Relaxed structures from a DFT study of the aqueous equilibrium [Ga(C6H5O2)(H2O)4]²⁺ ⇌ [Ga(C6H4O2)(H2O)4]⁺ + H⁺; ligand, in any protonation state: catecholate

They can include metastable forms and fragments. Learned potentials proposed many of the starting structures.

A dissolved species (6 C, 1 Ga, 15 H and 7 O atoms, charge +2, singlet), relaxed in B3LYP-D4 in a continuum of water:
29
pbc="F F F"
Ga 0.93 -0.224 -1.249
O -0.181 1.066 -0.469
C -0.735 0.976 0.761
C -0.156 1.613 1.87
C -0.748 1.539 3.136
C -1.934 0.821 3.312
C -2.524 0.175 2.219
C -1.931 0.248 0.959
O -2.475 -0.378 -0.142
H 0.77 2.171 1.715
H -0.279 2.045 3.984
H -2.405 0.757 4.295
H -3.45 -0.396 2.337
O -0.547 -1.574 -1.542
O 2.621 0.888 -1.014
O 1.469 -1.169 0.473
O 0.684 0.677 -3.045
O 2.065 -1.583 -2.254
H -3.285 -0.856 0.101
H -1.382 -1.242 -1.11
H -0.759 -1.765 -2.472
H 2.928 1.369 -1.802
H 3.4 0.433 -0.647
H 1.245 -2.115 0.519
H 1.144 -0.771 1.301
H 0.767 0.112 -3.833
H -0.145 1.177 -3.143
H 1.881 -2.52 -2.064
H 3.031 -1.474 -2.199

A dissolved species (6 C, 1 Ga, 13 H and 6 O atoms, charge +2, singlet), relaxed in B3LYP-D4 in a continuum of water:
26
pbc="F F F"
Ga 0.108 -1.269 -0.569
O -0.227 -0.597 1.155
C -0.251 0.745 1.249
C -0.399 1.425 2.464
C -0.403 2.825 2.484
C -0.26 3.562 1.303
C -0.118 2.898 0.078
C -0.117 1.511 0.076
O -0.012 0.736 -1.08
H -0.504 0.847 3.385
H -0.518 3.345 3.439
H -0.261 4.654 1.329
H -0.009 3.444 -0.862
O 0.226 -3.2 -0.056
O 2.119 -1.118 -0.365
O -1.863 -1.501 -0.979
O 0.466 -1.612 -2.509
H -2.44 -1.603 -0.202
H -0.1 -1.134 -3.142
H 2.457 -1.282 0.534
H -0.487 -3.791 -0.356
H 1.068 -3.663 -0.212
H 0.456 -2.548 -2.782
H 2.68 -1.628 -0.975
H -2.114 -2.198 -1.611
H 0.501 1.151 -1.796

A dissolved species (6 C, 1 Ga, 15 H and 7 O atoms, charge +2, singlet), relaxed in B3LYP-D4 in a continuum of water:
29
pbc="F F F"
Ga -0.099 1.613 -0.237
O -1.392 -1.03 1.243
C -0.3 -1.789 0.865
C -0.343 -3.183 0.876
C 0.766 -3.926 0.459
C 1.916 -3.261 0.022
C 1.955 -1.864 0.01
C 0.857 -1.097 0.436
O 0.953 0.245 0.482
H -1.256 -3.678 1.217
H 0.724 -5.018 0.475
H 2.788 -3.829 -0.312
H 2.85 -1.332 -0.322
O -1.152 3.177 -1.004
O -1.193 1.713 1.463
O -1.563 0.482 -1.096
O 0.945 1.665 -1.972
O 1.188 2.988 0.499
H -1.401 0.783 1.717
H -1.299 0.008 -1.904
H 0.467 1.936 -2.776
H -2.1 3.014 -1.158
H 1.478 3.688 -0.113
H -1.086 4.026 -0.533
H -1.882 -0.197 -0.462
H -2.107 -1.596 1.577
H 1.411 0.838 -2.185
H -2.039 2.191 1.413
H 0.915 3.433 1.321

A dissolved species (6 C, 1 Ga, 15 H and 7 O atoms, charge +2, singlet), relaxed in B3LYP-D4 in a continuum of water:
29
pbc="F F F"
Ga -1.103 1.175 0.094
O -0.317 -1.799 -0.989
C 0.98 -1.686 -0.521
C 1.815 -2.799 -0.418
C 3.114 -2.663 0.08
C 3.568 -1.402 0.481
C 2.728 -0.29 0.38
C 1.421 -0.401 -0.125
O 0.667 0.703 -0.266
H 1.433 -3.774 -0.734
H 3.762 -3.539 0.154
H 4.58 -1.28 0.875
H 3.072 0.701 0.686
O -2.997 1.898 0.321
O -1.805 0.441 -1.682
O -1.664 -0.54 1
O -0.715 2.992 -0.695
O -0.695 1.962 1.922
H -0.5 -2.706 -1.287
H -3.301 2.044 1.234
H -3.7 1.397 -0.13
H -1.325 -0.403 -1.839
H -1.622 1.012 -2.448
H -2.615 -0.624 1.193
H -1.413 -1.303 0.427
H 0.047 3.024 -1.3
H -1.451 3.448 -1.139
H -1.085 1.505 2.688
H -0.879 2.91 2.04

A dissolved species with 12 outer waters (6 C, 1 Ga, 39 H and 19 O atoms, charge +2, singlet), relaxed in B3LYP-D4 in a continuum of water:
65
pbc="F F F"
Ga 0.924 0.278 0.501
O -0.293 1.667 1.013
C -1.271 1.571 1.941
C -1.08 2.035 3.251
C -2.106 1.957 4.2
C -3.341 1.408 3.846
C -3.55 0.937 2.544
C -2.526 1.015 1.597
O -2.679 0.554 0.312
H -0.108 2.461 3.51
H -1.936 2.326 5.214
H -4.149 1.342 4.578
H -4.511 0.508 2.254
O -0.558 -0.977 -0.127
O 2.513 1.419 1.06
O 0.909 -0.559 2.332
O 0.972 1.099 -1.346
O 2.284 -1.085 -0.015
H -3.531 0.027 0.19
H -1.417 -0.476 -0.044
H -0.493 -1.258 -1.088
H 2.279 2.385 0.996
H 3.304 1.263 0.487
H 0.968 -1.569 2.399
H 0.181 -0.276 2.911
H 1.291 0.482 -2.066
H 0.052 1.404 -1.614
H 2.006 -1.936 -0.48
H 3.064 -0.698 -0.477
O -1.494 1.886 -1.89
H -1.874 1.513 -2.701
H -1.997 1.473 -1.155
O 1.318 3.815 0.969
H 1.298 4.236 0.096
H 0.559 3.176 0.969
O -0.309 -1.878 -2.6
H -1.067 -2.041 -3.18
H 0.336 -1.327 -3.103
O -4.776 -0.977 0.01
H -4.516 -1.738 0.594
H -4.82 -1.343 -0.887
O 1.81 -0.4 -3.391
H 2.607 -0.915 -3.196
H 2.093 0.315 -4.022
O 4.271 0.606 -0.843
H 5.237 0.549 -0.786
H 4.062 1.339 -1.468
O -1.273 -3.393 1.043
H -1.233 -4.073 0.352
H -1.023 -2.553 0.592
O 1.007 -3.151 2.542
H 1.763 -3.519 2.058
H 0.21 -3.409 2.018
O 2.539 1.773 -4.817
H 2.84 2.234 -3.999
H 3.327 1.703 -5.378
O -3.915 -2.886 1.732
H -4.398 -3.727 1.746
H -2.986 -3.125 1.501
O 3.11 2.664 -2.269
H 3.266 3.571 -1.965
H 2.276 2.373 -1.84
O 1.519 -3.323 -1.144
H 2.206 -3.734 -1.691
H 0.829 -3.019 -1.775

A dissolved species with 12 outer waters (6 C, 1 Ga, 37 H and 18 O atoms, charge +2, singlet), relaxed in B3LYP-D4 in a continuum of water:
62
pbc="F F F"
Ga -0.139 0.453 -0.018
O 0.007 0.87 1.856
C 0.207 2.179 2.094
C 0.411 2.697 3.38
C 0.63 4.07 3.556
C 0.646 4.937 2.458
C 0.434 4.434 1.167
C 0.22 3.071 1
O -0.015 2.488 -0.232
H 0.4 2.015 4.233
H 0.789 4.461 4.563
H 0.817 6.007 2.601
H 0.432 5.092 0.294
O -0.281 -1.523 0.22
O 1.846 0.4 -0.2
O -2.16 0.642 0.131
O -0.369 0.299 -2.014
H -2.538 0.079 0.867
H -1.261 -0.09 -2.242
H 2.366 -0.314 0.261
H -1.154 -1.927 -0.083
H 0.453 -2.057 -0.204
H 0.318 -0.293 -2.447
H 2.299 0.626 -1.056
H -2.646 0.376 -0.682
H 0.59 2.856 -1
O 1.502 -1.251 -3.065
H 1.676 -1.912 -2.352
H 1.3 -1.754 -3.868
O 1.568 -0.871 3.246
H 1.043 -0.175 2.774
H 0.897 -1.564 3.397
O 3.091 -1.534 1.147
H 2.592 -1.369 1.999
H 4.033 -1.425 1.349
O -0.654 2.549 -3.796
H -0.44 2.27 -4.699
H -0.617 1.73 -3.261
O -2.641 -2.532 -0.382
H -3.092 -2.191 0.418
H -2.699 -3.519 -0.348
O 1.774 -2.826 -0.833
H 2.411 -2.537 -0.136
H 1.767 -3.795 -0.821
O -2.707 -5.256 -0.258
H -3.578 -5.648 -0.43
H -2.123 -5.665 -0.917
O -3.136 -1.046 1.954
H -3.815 -0.786 2.595
H -2.415 -1.486 2.466
O -0.863 -2.336 2.866
H -0.982 -3.297 2.923
H -0.546 -2.169 1.952
O 2.948 1.001 -2.557
H 3.912 0.939 -2.635
H 2.579 0.187 -2.971
O -2.847 -0.586 -2.216
H -3.48 -0.597 -2.948
H -2.921 -1.444 -1.732
O 1.401 3.293 -2.157
H 2.033 2.559 -2.328
H 0.729 3.197 -2.875
